Relaxed crystal structures

LiCu3TiSe4 (P-43m), relaxed in r2SCAN:
{"group": "P-43m", "cell": {"a": 5.707}, "sites": [["Li", "1a", 0, 0, 0], ["Cu", "3c", 0, 0.5, 0.5], ["Ti", "1b", 0.5, 0.5, 0.5], ["Se", "4e", 0.2572, 0.2572, 0.2572]]}

LaCuSe2 (P21/c), relaxed in r2SCAN:
{"group": "P2_1/c", "cell": {"a": 6.852, "b": 7.594, "c": 7.243, "beta": 97.27}, "sites": [["La", "4e", 0.309, 0.0503, 0.2001], ["Cu", "4e", 0.0684, 0.6576, 0.0482], ["Se", "4e", 0.0915, 0.3857, 0.2769], ["Se", "4e", 0.5904, 0.275, -0.0015]]}

Cu3NbSe4 (P-43m), relaxed in r2SCAN:
{"group": "P-43m", "cell": {"a": 5.663}, "sites": [["Cu", "3c", 0, 0.5, 0.5], ["Nb", "1b", 0.5, 0.5, 0.5], ["Se", "4e", 0.2506, 0.2506, 0.2506]]}

Cu3TaSe4 (P-43m), relaxed in r2SCAN:
{"group": "P-43m", "cell": {"a": 5.668}, "sites": [["Cu", "3c", 0, 0.5, 0.5], ["Ta", "1b", 0.5, 0.5, 0.5], ["Se", "4e", 0.2512, 0.2512, 0.2512]]}

Cs2Cu2TiSe4 (P42/mcm), relaxed in r2SCAN:
{"group": "P4_2/mcm", "cell": {"a": 5.866, "c": 14.451}, "sites": [["Cs", "4j", 0.259, 0.259, 0.5], ["Ti", "2b", 0, 0, 0.25], ["Cu", "4e", 0, 0.5, 0.25], ["Se", "8o", 0.2404, 0.2404, 0.1573]]}

NaCu3TiSe4 (P-43m), relaxed in r2SCAN:
{"group": "P-43m", "cell": {"a": 5.859}, "sites": [["Na", "1a", 0, 0, 0], ["Cu", "3c", 0, 0.5, 0.5], ["Ti", "1b", 0.5, 0.5, 0.5], ["Se", "4e", 0.2661, 0.2661, 0.2661]]}

Cu3MgScSe4 (P-43m), relaxed in r2SCAN:
{"group": "P-43m", "cell": {"a": 5.816}, "sites": [["Mg", "1a", 0, 0, 0], ["Cu", "3c", 0, 0.5, 0.5], ["Sc", "1b", 0.5, 0.5, 0.5], ["Se", "4e", 0.252, 0.252, 0.252]]}

Cu3VSe4 (P-43m), relaxed in r2SCAN:
{"group": "P-43m", "cell": {"a": 5.582}, "sites": [["Cu", "3c", 0, 0.5, 0.5], ["V", "1b", 0.5, 0.5, 0.5], ["Se", "4e", 0.2572, 0.2572, 0.2572]]}
